Relaxed structures from a DFT study of CH3CCHC(CH3)O adsorbed on Al/Sc-terminated Al3Sc(111)

They can include metastable forms and reference structures, such as a clean host or a free molecule. Learned potentials proposed many of the starting structures, and made any amorphous part.

A slab (Al48C5H7OSc16), relaxed in rev-vdW-DF2 with the first 32 atoms held:
77
Lattice="11.5808 0 0 -5.7904 10.0292 0 0 0 25" pbc="T T F"
Sc 0 0 6
Al 2.895 0 6
Sc 5.79 0 6
Al 8.686 0 6
Al -1.448 2.507 6
Al 1.448 2.507 6
Al 4.343 2.507 6
Al 7.238 2.507 6
Sc -2.895 5.015 6
Al 0 5.015 6
Sc 2.895 5.015 6
Al 5.79 5.015 6
Al -4.343 7.522 6
Al -1.448 7.522 6
Al 1.448 7.522 6
Al 4.343 7.522 6
Al 1.448 0.836 8.364
Al 4.343 0.836 8.364
Al 7.238 0.836 8.364
Al 10.133 0.836 8.364
Sc 0 3.343 8.364
Al 2.895 3.343 8.364
Sc 5.79 3.343 8.364
Al 8.686 3.343 8.364
Al -1.448 5.85 8.364
Al 1.448 5.85 8.364
Al 4.343 5.85 8.364
Al 7.238 5.85 8.364
Sc -2.895 8.358 8.364
Al 0 8.358 8.364
Sc 2.895 8.358 8.364
Al 5.79 8.358 8.364
Sc 2.894 1.688 10.685
Sc 8.685 1.676 10.708
Al 7.253 4.174 10.711
Al -2.891 6.71 10.736
Sc -0.031 6.688 10.713
Al 0 1.681 10.783
Al 5.792 1.745 10.77
Al -1.41 4.147 10.763
Al 1.426 4.176 10.789
Al 4.339 4.186 10.757
Al 2.876 6.729 10.812
Sc 5.782 6.701 10.798
Al -4.324 9.179 10.794
Al -1.49 9.193 10.752
Al 1.445 9.199 10.751
Al 4.317 9.194 10.785
Sc 5.765 0.03 13.037
Al 5.903 4.862 13.017
Sc -2.868 5.008 13.037
Al 2.937 0.042 13.128
Al 1.342 7.599 13.133
Al 8.62 0.037 13.193
Al -1.418 2.529 13.242
Al 1.442 2.529 13.219
Al 4.342 2.525 13.22
Al -0.007 4.978 13.232
Sc 2.911 5.06 13.165
Sc 5.797 9.951 13.16
Al 7.258 2.502 13.286
Al -4.271 7.542 13.279
Al -1.498 7.544 13.251
Al 4.222 7.686 13.356
O 3.852 6.285 14.619
C 5.867 8.262 14.699
H 0.382 0.469 15.167
C 4.838 6.143 15.566
C 5.827 7.074 15.584
C 6.054 9.478 15.63
H 4.671 4.04 15.97
H -4.6 9.371 16.218
H 5.203 9.574 16.323
H 6.575 6.999 16.382
C 4.669 5.004 16.509
H 3.698 5.085 17.025
H 5.473 4.992 17.255

A slab (Al48C5H7OSc16), relaxed in rev-vdW-DF2 with the first 32 atoms held:
77
Lattice="11.5808 0 0 -5.7904 10.0292 0 0 0 25" pbc="T T F"
Sc 0 0 6
Al 2.895 0 6
Sc 5.79 0 6
Al 8.686 0 6
Al -1.448 2.507 6
Al 1.448 2.507 6
Al 4.343 2.507 6
Al 7.238 2.507 6
Sc -2.895 5.015 6
Al 0 5.015 6
Sc 2.895 5.015 6
Al 5.79 5.015 6
Al -4.343 7.522 6
Al -1.448 7.522 6
Al 1.448 7.522 6
Al 4.343 7.522 6
Al 1.448 0.836 8.364
Al 4.343 0.836 8.364
Al 7.238 0.836 8.364
Al 10.133 0.836 8.364
Sc 0 3.343 8.364
Al 2.895 3.343 8.364
Sc 5.79 3.343 8.364
Al 8.686 3.343 8.364
Al -1.448 5.85 8.364
Al 1.448 5.85 8.364
Al 4.343 5.85 8.364
Al 7.238 5.85 8.364
Sc -2.895 8.358 8.364
Al 0 8.358 8.364
Sc 2.895 8.358 8.364
Al 5.79 8.358 8.364
Sc 8.687 1.667 10.675
Al 1.448 4.186 10.706
Al 4.36 4.182 10.736
Sc 0.005 6.667 10.708
Sc 5.779 6.678 10.739
Al 0.008 1.688 10.786
Sc 2.918 1.669 10.763
Al 5.787 1.71 10.799
Al -1.412 4.154 10.759
Al 7.208 4.161 10.751
Al -2.899 6.715 10.773
Al 2.89 6.738 10.769
Al -4.333 9.182 10.793
Al -1.46 9.171 10.78
Al 1.443 9.187 10.777
Al 4.31 9.18 10.777
Sc 2.89 5.008 13.028
Sc 8.678 5.005 13.035
Sc 5.713 0.036 13.147
Al 1.411 2.605 13.069
Sc 5.772 10.028 13.116
Al 7.278 2.53 13.15
Al 10.086 2.531 13.169
Al -1.426 7.435 13.21
Al 1.463 7.529 13.236
Al 7.243 7.505 13.236
Al 2.881 10.009 13.209
Al 4.39 2.543 13.326
Al -0.008 4.968 13.264
Al 5.769 4.968 13.266
Al 4.302 7.527 13.27
Al -2.842 9.888 13.299
O 1.52 0.96 14.29
C 4.284 0.865 14.756
H 0.573 9.937 15.124
C 1.958 1.397 15.543
C 5.444 0.323 15.622
C 3.296 1.377 15.723
H 0.294 2.644 16.094
H 5.853 1.129 16.253
H -0.699 9.536 16.273
C 0.894 1.807 16.494
H 0.196 0.972 16.68
H 3.664 1.707 16.702
H 1.336 2.118 17.45

A slab (Al48C5H7OSc16), relaxed in rev-vdW-DF2 with the first 32 atoms held:
77
Lattice="11.5808 0 0 -5.7904 10.0292 0 0 0 25" pbc="T T F"
Sc 0 0 6
Al 2.895 0 6
Sc 5.79 0 6
Al 8.686 0 6
Al -1.448 2.507 6
Al 1.448 2.507 6
Al 4.343 2.507 6
Al 7.238 2.507 6
Sc -2.895 5.015 6
Al 0 5.015 6
Sc 2.895 5.015 6
Al 5.79 5.015 6
Al -4.343 7.522 6
Al -1.448 7.522 6
Al 1.448 7.522 6
Al 4.343 7.522 6
Al 1.448 0.836 8.364
Al 4.343 0.836 8.364
Al 7.238 0.836 8.364
Al 10.133 0.836 8.364
Sc 0 3.343 8.364
Al 2.895 3.343 8.364
Sc 5.79 3.343 8.364
Al 8.686 3.343 8.364
Al -1.448 5.85 8.364
Al 1.448 5.85 8.364
Al 4.343 5.85 8.364
Al 7.238 5.85 8.364
Sc -2.895 8.358 8.364
Al 0 8.358 8.364
Sc 2.895 8.358 8.364
Al 5.79 8.358 8.364
Al 0 1.693 10.739
Sc 8.692 1.68 10.723
Al 1.422 4.165 10.741
Al 4.359 4.184 10.738
Al 7.225 4.191 10.727
Sc -0.003 6.669 10.693
Al -4.327 9.175 10.731
Al 4.334 9.182 10.716
Sc 2.897 1.664 10.769
Al -1.412 4.158 10.756
Al -2.891 6.722 10.762
Al 2.884 6.741 10.77
Sc 5.787 6.689 10.784
Al -1.471 9.178 10.794
Al 1.445 9.195 10.8
Al 5.788 1.725 10.851
Sc 2.887 5.017 13.024
Sc 8.683 5.013 13.025
Sc 5.797 10.016 13.017
Al 1.386 2.544 13.122
Al 2.959 9.977 13.149
Al -1.419 2.522 13.21
Al 7.269 2.615 13.178
Al -1.469 7.452 13.193
Al 1.463 7.506 13.188
Sc -0.084 10.017 13.179
Al 4.354 2.569 13.285
Al -0.012 4.988 13.259
Al 5.779 4.966 13.287
Al -4.317 7.536 13.301
Al 4.309 7.535 13.296
Al -2.911 9.95 13.275
O 7.353 0.984 14.311
C 4.316 1.052 14.748
H 2.316 1.851 15.34
C 6.743 0.39 15.412
C 5.378 0.404 15.538
C 3.24 1.45 15.786
H 2.589 9.098 15.897
H 2.951 0.58 16.406
C 1.897 9.803 16.388
H -0.761 9.866 16.411
H 3.636 2.226 16.464
H 8.302 0.564 16.851
H 1.35 9.269 17.175

A slab (Al48C5H7OSc16), relaxed in rev-vdW-DF2 with the first 32 atoms held:
77
Lattice="11.5808 0 0 -5.7904 10.0292 0 0 0 25" pbc="T T F"
Sc 0 0 6
Al 2.895 0 6
Sc 5.79 0 6
Al 8.686 0 6
Al -1.448 2.507 6
Al 1.448 2.507 6
Al 4.343 2.507 6
Al 7.238 2.507 6
Sc -2.895 5.015 6
Al 0 5.015 6
Sc 2.895 5.015 6
Al 5.79 5.015 6
Al -4.343 7.522 6
Al -1.448 7.522 6
Al 1.448 7.522 6
Al 4.343 7.522 6
Al 1.448 0.836 8.364
Al 4.343 0.836 8.364
Al 7.238 0.836 8.364
Al 10.133 0.836 8.364
Sc 0 3.343 8.364
Al 2.895 3.343 8.364
Sc 5.79 3.343 8.364
Al 8.686 3.343 8.364
Al -1.448 5.85 8.364
Al 1.448 5.85 8.364
Al 4.343 5.85 8.364
Al 7.238 5.85 8.364
Sc -2.895 8.358 8.364
Al 0 8.358 8.364
Sc 2.895 8.358 8.364
Al 5.79 8.358 8.364
Sc 2.894 1.687 10.685
Sc 8.685 1.675 10.708
Al 7.253 4.173 10.71
Al -2.891 6.709 10.735
Sc -0.031 6.687 10.713
Al 0 1.68 10.784
Al 5.792 1.744 10.77
Al -1.41 4.146 10.763
Al 1.425 4.175 10.789
Al 4.338 4.186 10.757
Al 2.876 6.728 10.812
Sc 5.782 6.699 10.797
Al -4.325 9.178 10.795
Al -1.49 9.192 10.752
Al 1.445 9.198 10.751
Al 4.317 9.192 10.786
Sc 5.765 0.029 13.037
Al 5.902 4.861 13.016
Sc -2.868 5.007 13.036
Al 2.937 0.041 13.129
Al 1.341 7.598 13.132
Al 8.62 0.036 13.193
Al -1.418 2.527 13.243
Al 1.441 2.527 13.22
Al 4.342 2.523 13.219
Al -0.008 4.976 13.231
Sc 2.91 5.058 13.165
Sc 5.797 9.947 13.162
Al 7.258 2.501 13.286
Al -4.27 7.539 13.276
Al -1.498 7.543 13.251
Al 4.219 7.683 13.357
O 3.848 6.281 14.62
C 5.867 8.252 14.697
H 0.375 0.458 15.174
C 4.839 6.133 15.562
C 5.83 7.06 15.577
C 6.053 9.465 15.633
H 4.66 4.03 15.966
H -4.598 9.358 16.218
H 5.204 9.555 16.328
H 6.583 6.982 16.371
C 4.669 4.994 16.505
H 3.704 5.082 17.031
H 5.481 4.976 17.244

A slab (Al48C5H7OSc16), relaxed in rev-vdW-DF2 with the first 32 atoms held:
77
Lattice="11.5808 0 0 -5.7904 10.0292 0 0 0 25" pbc="T T F"
Sc 0 0 6
Al 2.895 0 6
Sc 5.79 0 6
Al 8.686 0 6
Al -1.448 2.507 6
Al 1.448 2.507 6
Al 4.343 2.507 6
Al 7.238 2.507 6
Sc -2.895 5.015 6
Al 0 5.015 6
Sc 2.895 5.015 6
Al 5.79 5.015 6
Al -4.343 7.522 6
Al -1.448 7.522 6
Al 1.448 7.522 6
Al 4.343 7.522 6
Al 1.448 0.836 8.364
Al 4.343 0.836 8.364
Al 7.238 0.836 8.364
Al 10.133 0.836 8.364
Sc 0 3.343 8.364
Al 2.895 3.343 8.364
Sc 5.79 3.343 8.364
Al 8.686 3.343 8.364
Al -1.448 5.85 8.364
Al 1.448 5.85 8.364
Al 4.343 5.85 8.364
Al 7.238 5.85 8.364
Sc -2.895 8.358 8.364
Al 0 8.358 8.364
Sc 2.895 8.358 8.364
Al 5.79 8.358 8.364
Al 0.012 1.69 10.749
Sc 2.902 1.672 10.713
Al -1.421 4.165 10.743
Al 7.238 4.16 10.736
Sc -0.034 6.686 10.689
Al 1.418 9.196 10.711
Al 5.8 1.725 10.773
Sc 8.695 1.652 10.753
Al 1.422 4.165 10.781
Al 4.344 4.172 10.754
Al -2.908 6.73 10.763
Al 2.869 6.725 10.795
Sc 5.763 6.693 10.804
Al -4.346 9.199 10.752
Al -1.513 9.179 10.763
Al 4.289 9.186 10.786
Sc 5.767 0.024 13.037
Sc -2.851 5.015 13.043
Al -1.377 2.614 13.106
Al 5.914 4.84 13.094
Sc 2.936 5.07 13.145
Al 1.328 7.615 13.064
Sc 5.718 10.021 13.134
Al 2.888 0.003 13.25
Al 1.456 2.546 13.22
Al 0.023 5.011 13.217
Al -4.215 7.552 13.181
Al 8.615 0 13.309
Al 4.335 2.512 13.253
Al 7.273 2.475 13.307
Al -1.46 7.548 13.273
Al 4.56 7.533 13.312
O 3.771 6.398 14.602
C 4.233 9.194 14.704
H 0.149 0.677 15.106
C 10.972 -0.001 15.595
C 3.181 7.108 15.63
C 3.373 8.446 15.659
H 1.547 5.795 16.085
H 10.387 0.707 16.205
H 5.763 9.379 16.268
H 2.943 9 16.502
C 2.396 6.289 16.593
H 3.027 5.494 17.023
H 2 6.913 17.404
